Relaxed structures from a DFT study of an adlayer of iPr-dad on Co/Si-terminated CoSi2(110)

They can include metastable forms and reference structures, such as a clean host or a free molecule. Learned potentials proposed many of the starting structures, and made any amorphous part.

A slab (C16Co40H32N4Si80), relaxed in rev-vdW-DF2 with the first 72 atoms held:
172
Lattice="13.1029 0 0 -4.3676 12.3535 0 0 0 27.5" pbc="T T F"
Co 0 0 6
Co 6.551 0 6
Si 2.184 0.772 6
Si 8.735 0.772 6
Si 0 2.316 6
Si 6.551 2.316 6
Co 2.184 3.088 6
Co 8.735 3.088 6
Si 4.368 3.861 6
Si 10.919 3.861 6
Si 2.184 5.405 6
Si 8.735 5.405 6
Co -2.184 6.177 6
Co 4.368 6.177 6
Si 0 6.949 6
Si 6.551 6.949 6
Si -2.184 8.493 6
Si 4.368 8.493 6
Co 0 9.265 6
Co 6.552 9.265 6
Si 2.184 10.037 6
Si 8.735 10.037 6
Si 0 11.581 6
Si 6.551 11.581 6
Co 3.276 0 7.891
Co 9.827 0 7.891
Si 5.46 0.772 7.891
Si 12.011 0.772 7.891
Si 3.276 2.316 7.891
Si 9.827 2.316 7.891
Co -1.092 3.088 7.891
Co 5.459 3.088 7.891
Si 1.092 3.861 7.891
Si 7.643 3.861 7.891
Si -1.092 5.405 7.891
Si 5.46 5.405 7.891
Co 1.092 6.177 7.891
Co 7.643 6.177 7.891
Si 3.276 6.949 7.891
Si 9.827 6.949 7.891
Si 1.092 8.493 7.891
Si 7.643 8.493 7.891
Co -3.276 9.265 7.891
Co 3.276 9.265 7.891
Si -1.092 10.037 7.891
Si 5.46 10.037 7.891
Si -3.276 11.581 7.891
Si 3.276 11.581 7.891
Co 0 0 9.783
Co 6.551 0 9.783
Si 2.184 0.772 9.783
Si 8.735 0.772 9.783
Si 0 2.316 9.783
Si 6.551 2.316 9.783
Co 2.184 3.088 9.783
Co 8.735 3.088 9.783
Si 4.368 3.861 9.783
Si 10.919 3.861 9.783
Si 2.184 5.405 9.783
Si 8.735 5.405 9.783
Co -2.184 6.177 9.783
Co 4.368 6.177 9.783
Si 0 6.949 9.783
Si 6.551 6.949 9.783
Si -2.184 8.493 9.783
Si 4.368 8.493 9.783
Co 0 9.265 9.783
Co 6.552 9.265 9.783
Si 2.184 10.037 9.783
Si 8.735 10.037 9.783
Si 0 11.581 9.783
Si 6.551 11.581 9.783
Co 5.427 3.141 11.616
Co 7.683 6.136 11.604
Co 3.243 9.318 11.617
Co 5.499 12.313 11.604
Si 12.046 0.734 11.716
Si 5.489 0.841 11.685
Si 9.793 2.236 11.656
Si 3.3 2.321 11.654
Si 7.629 3.821 11.677
Si 1.078 3.858 11.676
Si -1.079 5.403 11.708
Si 5.479 5.444 11.683
Co 1.114 6.175 11.681
Si 9.862 6.911 11.716
Si 3.305 7.017 11.685
Si 7.61 8.413 11.655
Si 1.117 8.497 11.653
Si -1.106 10.035 11.676
Si 5.446 9.998 11.677
Si -3.263 11.58 11.708
Si 3.295 11.62 11.683
Co -1.07 12.352 11.681
Co 11.967 3.099 11.781
Co 9.783 9.276 11.781
Co 6.712 0.208 13.54
Si 2.203 0.792 13.547
Si 0.122 2.195 13.462
Co 8.622 2.866 13.535
Co 2.263 3.125 13.461
Si 8.702 5.288 13.492
Si 2.352 5.471 13.477
Co 4.527 6.383 13.54
Si 0.019 6.969 13.546
Si -2.061 8.372 13.462
Co 6.439 9.043 13.535
Co 0.08 9.302 13.46
Si 6.519 11.465 13.492
Si 0.169 11.648 13.477
Si 6.359 2.496 13.606
Si 10.726 3.747 13.576
Si 4.431 4.003 13.621
Co -2.137 6.107 13.622
Si 4.176 8.672 13.605
Si 8.543 9.924 13.576
Si 2.248 10.18 13.62
Co -4.32 12.284 13.623
Si 8.985 0.6 13.673
Si 6.8 6.777 13.672
N 1.11 6.149 14.943
N -1.073 12.325 14.944
N 11.307 4.658 15.12
N 9.123 10.835 15.12
H 4.328 1.744 15.281
H 2.139 7.925 15.278
C -0.519 4.332 15.645
C 0.672 4.958 15.599
C -2.703 10.509 15.645
C -1.512 11.134 15.599
H 9.314 4.737 15.748
H 7.13 10.913 15.748
C 3.914 0.952 15.926
C 1.73 7.13 15.924
H 1.48 4.439 16.125
H 3.611 6.029 16.075
H -0.703 10.614 16.125
H 1.423 12.197 16.086
H 2.019 1.982 16.213
H -0.5 3.408 16.235
H -0.166 8.157 16.217
H -2.685 9.585 16.235
C 10.291 4.668 16.254
C 8.107 10.845 16.254
H 10.255 2.493 16.421
H 8.072 8.671 16.422
H 12.637 0.64 16.479
H 10.457 6.816 16.481
C 5.057 0.35 16.736
C 2.878 6.531 16.728
C 2.842 1.566 16.817
C 0.659 7.741 16.818
C 10.274 3.379 17.076
C 10.466 5.913 17.112
C 8.09 9.557 17.077
C 8.281 12.091 17.111
H 3.405 7.349 17.243
H 5.585 1.166 17.251
H 3.286 2.385 17.405
H 1.102 8.559 17.407
H 2.427 0.823 17.514
H 2.531 5.819 17.493
H 0.246 6.996 17.514
H 0.336 11.995 17.501
H 9.355 3.365 17.681
H -1.69 5.882 17.672
H 7.171 9.542 17.681
H -3.874 12.062 17.669
H 11.125 3.3 17.769
H 9.641 5.982 17.836
H 8.942 9.48 17.77
H 7.456 12.159 17.836

A slab (C24Co40H48N6Si80), relaxed in rev-vdW-DF2 with the first 72 atoms held:
198
Lattice="13.1029 0 0 -4.3676 12.3535 0 0 0 27.5" pbc="T T F"
Co 0 0 6
Co 6.551 0 6
Si 2.184 0.772 6
Si 8.735 0.772 6
Si 0 2.316 6
Si 6.551 2.316 6
Co 2.184 3.088 6
Co 8.735 3.088 6
Si 4.368 3.861 6
Si 10.919 3.861 6
Si 2.184 5.405 6
Si 8.735 5.405 6
Co -2.184 6.177 6
Co 4.368 6.177 6
Si 0 6.949 6
Si 6.551 6.949 6
Si -2.184 8.493 6
Si 4.368 8.493 6
Co 0 9.265 6
Co 6.552 9.265 6
Si 2.184 10.037 6
Si 8.735 10.037 6
Si 0 11.581 6
Si 6.551 11.581 6
Co 3.276 0 7.891
Co 9.827 0 7.891
Si 5.46 0.772 7.891
Si 12.011 0.772 7.891
Si 3.276 2.316 7.891
Si 9.827 2.316 7.891
Co -1.092 3.088 7.891
Co 5.459 3.088 7.891
Si 1.092 3.861 7.891
Si 7.643 3.861 7.891
Si -1.092 5.405 7.891
Si 5.46 5.405 7.891
Co 1.092 6.177 7.891
Co 7.643 6.177 7.891
Si 3.276 6.949 7.891
Si 9.827 6.949 7.891
Si 1.092 8.493 7.891
Si 7.643 8.493 7.891
Co -3.276 9.265 7.891
Co 3.276 9.265 7.891
Si -1.092 10.037 7.891
Si 5.46 10.037 7.891
Si -3.276 11.581 7.891
Si 3.276 11.581 7.891
Co 0 0 9.783
Co 6.551 0 9.783
Si 2.184 0.772 9.783
Si 8.735 0.772 9.783
Si 0 2.316 9.783
Si 6.551 2.316 9.783
Co 2.184 3.088 9.783
Co 8.735 3.088 9.783
Si 4.368 3.861 9.783
Si 10.919 3.861 9.783
Si 2.184 5.405 9.783
Si 8.735 5.405 9.783
Co -2.184 6.177 9.783
Co 4.368 6.177 9.783
Si 0 6.949 9.783
Si 6.551 6.949 9.783
Si -2.184 8.493 9.783
Si 4.368 8.493 9.783
Co 0 9.265 9.783
Co 6.552 9.265 9.783
Si 2.184 10.037 9.783
Si 8.735 10.037 9.783
Si 0 11.581 9.783
Si 6.551 11.581 9.783
Co 3.274 0.033 11.596
Si 9.877 2.338 11.615
Co -1.058 3.122 11.579
Si 5.472 5.334 11.609
Si 9.826 6.983 11.63
Co 3.324 9.266 11.572
Si -1.076 10.092 11.642
Si 5.47 0.671 11.744
Si 12.006 0.799 11.674
Co 5.458 3.017 11.739
Si 7.651 3.841 11.659
Si -1.091 5.426 11.667
Co 1.082 6.184 11.739
Co 7.642 6.205 11.723
Si 3.278 6.961 11.65
Si 1.14 8.521 11.659
Si 7.625 8.525 11.737
Si 5.511 10.047 11.732
Si 3.224 11.542 11.705
Si -3.28 11.624 11.7
Co 9.796 0.035 11.753
Si 3.219 2.337 11.753
Si 1.118 3.833 11.757
Co 9.813 9.287 11.782
Si 8.851 5.273 13.394
Co 4.424 6.125 13.42
Si -1.94 8.548 13.44
Co -0.004 0.133 13.526
Si 2.218 0.734 13.533
Si 6.585 2.163 13.527
Co 8.823 3.041 13.453
Si 4.327 3.861 13.546
Si 10.994 3.919 13.506
Si 2.273 5.367 13.467
Co -2.2 6.258 13.468
Si 6.499 6.92 13.525
Si 0.021 7.067 13.534
Si 4.373 8.449 13.474
Co 0.127 9.457 13.489
Si 8.618 0.63 13.614
Si -0.135 2.423 13.564
Si 2.377 9.83 13.567
Si 6.595 11.566 13.581
Si -0.189 11.696 13.591
Co 6.567 9.272 13.655
Si 8.73 10.175 13.656
Co 2.118 12.123 13.743
Co 2.128 3.039 13.76
N 8.684 1.84 15.046
N 6.985 7.701 15.128
N 0.455 6.564 15.164
C 1.724 5.857 15.271
N 9.231 9.786 15.343
C 7.26 2.18 15.433
H 10.682 1.899 15.544
N 1.915 3.455 15.668
H 2.518 6.54 15.666
H 4.988 7.45 15.693
C 8.291 7.542 15.674
H -3.548 11.79 15.705
N 2.026 12.322 15.738
C 9.232 8.495 15.843
H 7.237 3.165 15.918
H -0.821 7.941 16.012
H 2.121 1.438 16.114
C 9.731 1.919 16.109
C 1.736 4.647 16.135
H 6.153 5.266 16.066
H 8.512 6.559 16.105
H 3.548 10.153 16.122
H 1.062 10.52 16.073
H -1.38 10.644 16.13
H 9.57 4.089 16.206
H -1.928 5.765 16.204
C 5.959 7.43 16.219
C 6.662 1.119 16.264
C -3.538 10.855 16.307
C -0.22 7.084 16.368
H 10.108 8.197 16.434
H 5.369 12.133 16.5
C 2.01 2.368 16.693
C 1.705 11.199 16.66
C 6.098 6.042 16.847
H 5.851 9.516 16.779
H -0.139 2.12 16.874
H 4.158 2.607 16.884
C 9.659 3.229 16.887
H 1.471 8.311 16.904
C -2.149 10.706 16.915
H 7.502 11.095 16.936
C -1.186 6.061 16.965
C 3.001 10.472 17.021
C 9.727 0.727 17.059
H 1.66 4.785 17.224
H 6.505 1.296 17.336
H -0.665 5.146 17.287
C 5.961 8.534 17.261
C 0.762 7.635 17.396
C 8.492 10.961 17.389
C 0.736 2.27 17.527
C 3.27 2.56 17.535
H 10.577 3.355 17.48
H 5.203 5.837 17.456
H 6.976 5.962 17.507
H 8.806 3.238 17.585
H 2.78 9.585 17.63
H -2.078 9.813 17.559
H 3.65 11.127 17.616
H -1.938 11.578 17.551
H 8.849 0.745 17.723
H 10.626 0.762 17.694
H 0.121 12.279 17.697
H -1.716 6.481 17.837
H 6.894 8.529 17.843
H 1.335 6.843 17.905
C 0.962 11.614 17.928
H 5.121 8.388 17.958
H 8.475 10.05 18.006
H 0.569 3.17 18.138
H 3.223 3.487 18.127
H 8.695 11.815 18.052
H 0.809 1.414 18.214
H 3.389 1.72 18.235
H 0.218 8.197 18.172
H 0.563 10.712 18.415
H 1.621 12.113 18.655

A slab (C24Co40H48N6Si80), relaxed in rev-vdW-DF2 with the first 72 atoms held:
198
Lattice="13.1029 0 0 -4.3676 12.3535 0 0 0 27.5" pbc="T T F"
Co 0 0 6
Co 6.551 0 6
Si 2.184 0.772 6
Si 8.735 0.772 6
Si 0 2.316 6
Si 6.551 2.316 6
Co 2.184 3.088 6
Co 8.735 3.088 6
Si 4.368 3.861 6
Si 10.919 3.861 6
Si 2.184 5.405 6
Si 8.735 5.405 6
Co -2.184 6.177 6
Co 4.368 6.177 6
Si 0 6.949 6
Si 6.551 6.949 6
Si -2.184 8.493 6
Si 4.368 8.493 6
Co 0 9.265 6
Co 6.552 9.265 6
Si 2.184 10.037 6
Si 8.735 10.037 6
Si 0 11.581 6
Si 6.551 11.581 6
Co 3.276 0 7.891
Co 9.827 0 7.891
Si 5.46 0.772 7.891
Si 12.011 0.772 7.891
Si 3.276 2.316 7.891
Si 9.827 2.316 7.891
Co -1.092 3.088 7.891
Co 5.459 3.088 7.891
Si 1.092 3.861 7.891
Si 7.643 3.861 7.891
Si -1.092 5.405 7.891
Si 5.46 5.405 7.891
Co 1.092 6.177 7.891
Co 7.643 6.177 7.891
Si 3.276 6.949 7.891
Si 9.827 6.949 7.891
Si 1.092 8.493 7.891
Si 7.643 8.493 7.891
Co -3.276 9.265 7.891
Co 3.276 9.265 7.891
Si -1.092 10.037 7.891
Si 5.46 10.037 7.891
Si -3.276 11.581 7.891
Si 3.276 11.581 7.891
Co 0 0 9.783
Co 6.551 0 9.783
Si 2.184 0.772 9.783
Si 8.735 0.772 9.783
Si 0 2.316 9.783
Si 6.551 2.316 9.783
Co 2.184 3.088 9.783
Co 8.735 3.088 9.783
Si 4.368 3.861 9.783
Si 10.919 3.861 9.783
Si 2.184 5.405 9.783
Si 8.735 5.405 9.783
Co -2.184 6.177 9.783
Co 4.368 6.177 9.783
Si 0 6.949 9.783
Si 6.551 6.949 9.783
Si -2.184 8.493 9.783
Si 4.368 8.493 9.783
Co 0 9.265 9.783
Co 6.552 9.265 9.783
Si 2.184 10.037 9.783
Si 8.735 10.037 9.783
Si 0 11.581 9.783
Si 6.551 11.581 9.783
Co 3.271 0.027 11.603
Si 9.867 2.334 11.624
Co -1.065 3.108 11.585
Si 5.47 5.331 11.609
Si 9.822 6.983 11.635
Co 3.32 9.262 11.568
Co 9.782 0.029 11.743
Si 5.465 0.668 11.744
Si 12.002 0.787 11.674
Si 3.221 2.336 11.746
Co 5.466 3.013 11.737
Si 7.652 3.85 11.664
Si -1.091 5.418 11.66
Co 7.629 6.216 11.736
Si 3.269 6.96 11.652
Si 1.129 8.528 11.676
Si 7.642 8.529 11.731
Co -3.251 9.274 11.714
Si 5.509 10.04 11.73
Si -1.068 10.09 11.659
Si 3.214 11.535 11.705
Si -3.277 11.614 11.691
Si 1.108 3.835 11.752
Co 1.061 6.201 11.758
Si 8.855 5.291 13.404
Co 4.425 6.124 13.419
Co -2.179 6.272 13.448
Co -0.026 0.075 13.526
Si 2.191 0.741 13.522
Si 6.574 2.159 13.54
Co 8.821 3.057 13.466
Si 4.329 3.859 13.537
Si 10.996 3.933 13.503
Si 2.276 5.361 13.452
Si 6.476 6.949 13.541
Si 4.378 8.455 13.47
Co 0.137 9.484 13.512
Si 8.735 10.095 13.534
Si 8.608 0.646 13.586
Si -0.128 2.379 13.557
Si 0.012 7.107 13.587
Si -1.998 8.646 13.561
Si 2.389 9.826 13.573
Si 6.579 11.564 13.561
Si -0.205 11.718 13.625
Co 2.126 3.04 13.737
Co 6.594 9.296 13.665
Co 2.115 12.121 13.743
N 8.702 1.826 15.035
N 9.792 9.359 14.99
N 0.489 6.519 15.185
N 6.953 7.801 15.151
C 1.776 5.841 15.266
C 7.284 2.168 15.441
H -2.509 11.238 15.391
H 10.707 1.914 15.503
H 2.563 6.54 15.649
C 9.397 8.147 15.635
N 1.942 3.434 15.653
C 8.222 7.499 15.688
H 4.95 7.828 15.747
N 2.067 12.305 15.745
H 7.265 3.152 15.931
C -2.904 10.411 16.005
H 2.058 1.406 16.083
C 9.767 1.877 16.084
C 1.817 4.629 16.128
H 5.804 5.485 16.099
H -0.88 7.731 16.085
H 3.644 10.2 16.075
H 1.124 10.497 16.072
H 8.19 11.267 16.108
H -1.735 5.428 16.243
H 10.211 7.646 16.165
C 6.708 1.099 16.275
H 9.553 4.034 16.289
H 8.261 6.57 16.27
C 5.914 7.659 16.254
C -0.195 6.936 16.415
H -0.891 9.709 16.4
H 5.446 12.072 16.369
C 2.034 2.338 16.668
H 4.199 2.439 16.738
C 1.773 11.17 16.659
H 6.13 9.739 16.828
C 8.982 10.902 16.78
C 9.672 3.145 16.926
C 5.855 6.262 16.879
C 9.821 0.639 16.972
H -0.113 2.24 16.971
C -1.059 5.826 17.015
H 1.348 8.346 16.95
C -1.807 9.964 16.952
C 3.076 10.438 16.987
H 1.799 4.766 17.219
C 6.102 8.746 17.302
H 6.579 1.266 17.353
C 3.347 2.458 17.437
H -0.457 4.986 17.392
C 0.751 7.563 17.435
H 8.571 10.103 17.413
H -3.819 11.736 17.432
H 10.592 3.264 17.517
H 4.935 6.189 17.482
H 2.859 9.499 17.515
H 10.752 0.652 17.562
C 0.805 2.299 17.575
H 8.826 3.097 17.632
H 6.702 6.056 17.551
H -2.111 9.114 17.583
H -1.577 10.802 17.623
H 3.705 11.053 17.644
H 8.978 0.612 17.679
H 0.164 12.171 17.736
H -1.662 6.213 17.856
H 1.442 6.828 17.876
H 7.036 8.597 17.866
C 1.05 11.558 17.946
H 3.391 3.394 18.015
H 5.266 8.72 18.017
H 3.45 1.621 18.143
H 0.853 1.411 18.223
H 0.742 3.18 18.232
H 0.178 8.014 18.261
H 0.726 10.642 18.459
H 1.702 12.106 18.644

A slab (C24Co40H48N6Si80), relaxed in rev-vdW-DF2 with the first 72 atoms held:
198
Lattice="13.1029 0 0 -4.3676 12.3535 0 0 0 27.5" pbc="T T F"
Co 0 0 6
Co 6.551 0 6
Si 2.184 0.772 6
Si 8.735 0.772 6
Si 0 2.316 6
Si 6.551 2.316 6
Co 2.184 3.088 6
Co 8.735 3.088 6
Si 4.368 3.861 6
Si 10.919 3.861 6
Si 2.184 5.405 6
Si 8.735 5.405 6
Co -2.184 6.177 6
Co 4.368 6.177 6
Si 0 6.949 6
Si 6.551 6.949 6
Si -2.184 8.493 6
Si 4.368 8.493 6
Co 0 9.265 6
Co 6.552 9.265 6
Si 2.184 10.037 6
Si 8.735 10.037 6
Si 0 11.581 6
Si 6.551 11.581 6
Co 3.276 0 7.891
Co 9.827 0 7.891
Si 5.46 0.772 7.891
Si 12.011 0.772 7.891
Si 3.276 2.316 7.891
Si 9.827 2.316 7.891
Co -1.092 3.088 7.891
Co 5.459 3.088 7.891
Si 1.092 3.861 7.891
Si 7.643 3.861 7.891
Si -1.092 5.405 7.891
Si 5.46 5.405 7.891
Co 1.092 6.177 7.891
Co 7.643 6.177 7.891
Si 3.276 6.949 7.891
Si 9.827 6.949 7.891
Si 1.092 8.493 7.891
Si 7.643 8.493 7.891
Co -3.276 9.265 7.891
Co 3.276 9.265 7.891
Si -1.092 10.037 7.891
Si 5.46 10.037 7.891
Si -3.276 11.581 7.891
Si 3.276 11.581 7.891
Co 0 0 9.783
Co 6.551 0 9.783
Si 2.184 0.772 9.783
Si 8.735 0.772 9.783
Si 0 2.316 9.783
Si 6.551 2.316 9.783
Co 2.184 3.088 9.783
Co 8.735 3.088 9.783
Si 4.368 3.861 9.783
Si 10.919 3.861 9.783
Si 2.184 5.405 9.783
Si 8.735 5.405 9.783
Co -2.184 6.177 9.783
Co 4.368 6.177 9.783
Si 0 6.949 9.783
Si 6.551 6.949 9.783
Si -2.184 8.493 9.783
Si 4.368 8.493 9.783
Co 0 9.265 9.783
Co 6.552 9.265 9.783
Si 2.184 10.037 9.783
Si 8.735 10.037 9.783
Si 0 11.581 9.783
Si 6.551 11.581 9.783
Co 3.304 0.023 11.608
Co 5.461 3.023 11.618
Co -1.088 3.092 11.593
Si 5.472 5.322 11.598
Si 9.827 6.976 11.646
Co 3.306 9.295 11.583
Si 12.004 0.782 11.675
Si 3.243 2.337 11.743
Si 9.823 2.347 11.699
Si 7.657 3.837 11.693
Si -1.094 5.409 11.658
Co 7.637 6.2 11.733
Si 3.267 6.98 11.652
Si 1.12 8.518 11.677
Si 7.641 8.514 11.72
Co -3.259 9.274 11.698
Si 5.502 10.029 11.725
Si -1.069 10.071 11.664
Si -3.249 11.609 11.674
Si 3.207 11.574 11.736
Co 9.765 0.029 11.801
Si 5.504 0.698 11.765
Si 1.109 3.819 11.751
Co 1.066 6.182 11.755
Si 2.296 5.329 13.435
Si 8.815 5.312 13.437
Co 4.427 6.118 13.399
Co 0.021 0.049 13.509
Si 2.236 0.715 13.527
Si 6.507 2.316 13.5
Si -0.065 2.37 13.532
Si 10.988 3.916 13.498
Co -2.196 6.224 13.458
Si 6.473 6.937 13.535
Si 4.352 8.475 13.48
Si -2.047 8.579 13.545
Co 0.078 9.38 13.503
Si 8.745 10.065 13.532
Si 6.644 11.515 13.499
Si 8.62 0.753 13.604
Co 8.762 3.08 13.633
Si 4.433 3.829 13.566
Si -0.008 7.026 13.596
Si 2.299 9.92 13.555
Si -0.118 11.644 13.573
Co 2.183 3.021 13.73
Co 6.594 9.27 13.654
Co 2.169 12.277 13.851
N 9.784 9.293 14.981
N 9.038 1.687 15.145
H 11.113 1.468 15.16
C 1.805 5.817 15.245
N 0.502 6.457 15.192
N 6.933 7.766 15.158
H -2.581 11.2 15.391
H 2.58 6.55 15.589
C 9.383 8.087 15.633
N 2.186 3.446 15.655
C 8.199 7.458 15.701
H 4.925 7.774 15.737
N 6.586 0.055 15.757
C 10.323 1.59 15.919
C 7.971 2.041 16.007
C -2.909 10.341 16.002
H 2.887 1.536 16.06
C 1.963 4.628 16.125
H 5.821 5.425 16.069
H -0.804 7.741 16.092
H 1.196 10.625 16.052
H 10.335 3.754 16.172
H 10.197 7.582 16.16
H 8.14 11.035 16.177
H 8.227 6.533 16.29
C 5.885 7.603 16.25
H -0.846 9.746 16.314
H 3.64 10.208 16.305
H 5.768 11.798 16.258
C 6.954 1.196 16.379
C -0.082 6.985 16.432
H 8.111 2.961 16.578
H -1.642 5.495 16.558
H 0.516 1.614 16.749
C 2.538 2.392 16.66
C 10.614 2.849 16.73
H 1.518 8.414 16.683
C 1.799 11.315 16.666
C 10.311 0.369 16.83
C 8.98 10.745 16.824
H 11.692 2.906 16.933
C 5.832 6.197 16.855
H 6.088 9.674 16.863
C -1.759 9.93 16.899
H 4.545 3.167 16.954
H 2.011 4.789 17.213
C -0.871 5.931 17.208
C 3.05 10.58 17.156
H 11.28 0.283 17.343
H 6.396 1.505 17.271
C 0.947 7.705 17.299
C 6.056 8.674 17.317
C 1.298 1.969 17.438
H 4.896 6.102 17.43
H -1.997 9.047 17.513
H 8.653 9.92 17.474
H -3.866 11.603 17.461
H 0.075 12.34 17.519
H 9.527 0.468 17.595
C 3.687 2.841 17.563
H -0.23 5.111 17.566
H 6.662 5.998 17.551
H -1.56 10.761 17.588
H 10.084 2.848 17.696
H 3.678 11.262 17.747
H 1.658 7.007 17.77
H 2.778 9.729 17.797
H 6.981 8.518 17.894
C 0.948 11.763 17.854
H 0.893 2.804 18.031
H 5.209 8.635 18.019
H 1.55 1.153 18.133
H -1.359 6.384 18.088
H 0.446 8.259 18.107
H 4.007 2.003 18.197
H 3.397 3.664 18.232
H 0.59 10.871 18.387
H 5.888 0.01 18.578

A slab (C24Co40H48N6Si80), relaxed in rev-vdW-DF2 with the first 72 atoms held:
198
Lattice="13.1029 0 0 -4.3676 12.3535 0 0 0 27.5" pbc="T T F"
Co 0 0 6
Co 6.551 0 6
Si 2.184 0.772 6
Si 8.735 0.772 6
Si 0 2.316 6
Si 6.551 2.316 6
Co 2.184 3.088 6
Co 8.735 3.088 6
Si 4.368 3.861 6
Si 10.919 3.861 6
Si 2.184 5.405 6
Si 8.735 5.405 6
Co -2.184 6.177 6
Co 4.368 6.177 6
Si 0 6.949 6
Si 6.551 6.949 6
Si -2.184 8.493 6
Si 4.368 8.493 6
Co 0 9.265 6
Co 6.552 9.265 6
Si 2.184 10.037 6
Si 8.735 10.037 6
Si 0 11.581 6
Si 6.551 11.581 6
Co 3.276 0 7.891
Co 9.827 0 7.891
Si 5.46 0.772 7.891
Si 12.011 0.772 7.891
Si 3.276 2.316 7.891
Si 9.827 2.316 7.891
Co -1.092 3.088 7.891
Co 5.459 3.088 7.891
Si 1.092 3.861 7.891
Si 7.643 3.861 7.891
Si -1.092 5.405 7.891
Si 5.46 5.405 7.891
Co 1.092 6.177 7.891
Co 7.643 6.177 7.891
Si 3.276 6.949 7.891
Si 9.827 6.949 7.891
Si 1.092 8.493 7.891
Si 7.643 8.493 7.891
Co -3.276 9.265 7.891
Co 3.276 9.265 7.891
Si -1.092 10.037 7.891
Si 5.46 10.037 7.891
Si -3.276 11.581 7.891
Si 3.276 11.581 7.891
Co 0 0 9.783
Co 6.551 0 9.783
Si 2.184 0.772 9.783
Si 8.735 0.772 9.783
Si 0 2.316 9.783
Si 6.551 2.316 9.783
Co 2.184 3.088 9.783
Co 8.735 3.088 9.783
Si 4.368 3.861 9.783
Si 10.919 3.861 9.783
Si 2.184 5.405 9.783
Si 8.735 5.405 9.783
Co -2.184 6.177 9.783
Co 4.368 6.177 9.783
Si 0 6.949 9.783
Si 6.551 6.949 9.783
Si -2.184 8.493 9.783
Si 4.368 8.493 9.783
Co 0 9.265 9.783
Co 6.552 9.265 9.783
Si 2.184 10.037 9.783
Si 8.735 10.037 9.783
Si 0 11.581 9.783
Si 6.551 11.581 9.783
Co 3.302 0.019 11.605
Co 5.46 3.037 11.613
Co 11.992 3.089 11.601
Si 5.467 5.331 11.602
Si 9.826 6.975 11.643
Co 3.301 9.297 11.587
Co 9.806 0.026 11.75
Si 5.501 0.704 11.741
Si 12.023 0.781 11.676
Si 9.797 2.343 11.72
Si 1.094 3.811 11.749
Si 7.656 3.829 11.709
Si -1.101 5.407 11.659
Co 1.063 6.174 11.748
Co 7.644 6.185 11.746
Si 3.262 6.98 11.651
Si 1.12 8.515 11.676
Si 7.636 8.508 11.721
Co -3.266 9.271 11.706
Si 5.503 10.029 11.723
Si -1.074 10.068 11.665
Si -3.248 11.607 11.678
Si 3.225 11.58 11.717
Si 3.242 2.338 11.753
Si 2.288 5.32 13.428
Co 4.416 6.117 13.401
Co 0.032 0.055 13.515
Si 2.259 0.701 13.536
Si 6.489 2.318 13.471
Si -0.084 2.373 13.542
Si 10.979 3.907 13.502
Si 8.791 5.299 13.461
Co 10.879 6.207 13.462
Si 6.462 6.945 13.532
Si 4.338 8.478 13.477
Co 0.065 9.368 13.493
Si 2.278 9.973 13.549
Si 8.737 10.068 13.537
Si 6.643 11.523 13.51
Si 8.733 0.669 13.593
Si 4.436 3.823 13.588
Si -0.032 7.017 13.574
Si -2.063 8.566 13.551
Si -0.064 11.647 13.562
Co 2.168 3.014 13.744
Co 6.583 9.273 13.657
Co 6.598 0.011 13.789
Co 8.691 3.064 13.772
N 9.767 9.304 14.996
N 9.197 1.665 15.087
C 1.787 5.833 15.226
N 0.479 6.463 15.175
N 6.917 7.768 15.16
H 11.249 1.382 15.3
H -2.612 11.22 15.385
H 2.558 6.576 15.558
N 6.622 0.295 15.716
C 8.057 2.286 15.683
N 2.183 3.472 15.668
C 8.178 7.473 15.72
H 4.903 7.744 15.709
C 9.36 8.109 15.662
C 10.398 1.563 15.978
C -2.923 10.361 16.005
H 1.121 10.934 16.01
H 2.943 1.596 16.11
C 1.952 4.66 16.122
H 5.838 5.429 16.108
H -0.82 7.765 16.059
H 10.522 3.731 16.159
C 5.859 7.609 16.241
H 10.17 7.613 16.206
H 8.125 11.049 16.199
C 7.057 1.402 16.258
H 8.205 6.555 16.32
H -0.851 9.784 16.287
H 8.307 3.115 16.351
C -0.085 7.026 16.41
H 3.545 10.419 16.357
H 5.689 11.8 16.354
H -1.642 5.54 16.616
H 1.499 8.484 16.582
C 1.734 11.597 16.64
H 0.544 1.599 16.71
C 2.541 2.441 16.693
C 10.665 2.833 16.777
H 6.011 9.697 16.792
C 8.971 10.76 16.84
C 10.243 0.373 16.915
C 5.823 6.218 16.878
C -1.754 9.968 16.888
H 11.71 2.83 17.112
H 4.516 3.266 17.07
H 1.995 4.838 17.206
C -0.855 5.993 17.235
C 0.955 7.782 17.232
C 2.921 10.798 17.18
H 6.738 1.667 17.274
C 5.985 8.713 17.28
H 4.355 0.293 17.38
C 1.29 1.974 17.427
H 4.88 6.118 17.44
H 11.161 0.246 17.509
H -1.973 9.09 17.516
H 8.65 9.932 17.49
H -3.873 11.618 17.476
H 9.409 0.541 17.614
C 3.633 2.939 17.642
H -0.206 5.183 17.6
H 6.644 6.05 17.592
H -1.549 10.809 17.564
H 10.024 2.903 17.671
H 1.689 7.108 17.703
H 2.562 9.943 17.77
H 3.541 11.426 17.836
C 0.859 12.11 17.776
H 6.899 8.595 17.882
H 0.842 2.797 18.007
H 0.465 8.35 18.038
H 5.121 8.681 17.962
H 1.543 1.165 18.129
H -1.322 6.471 18.112
H 3.933 2.131 18.321
H 3.293 3.776 18.27
H 0.501 11.248 18.357
H 5.768 0.411 18.476
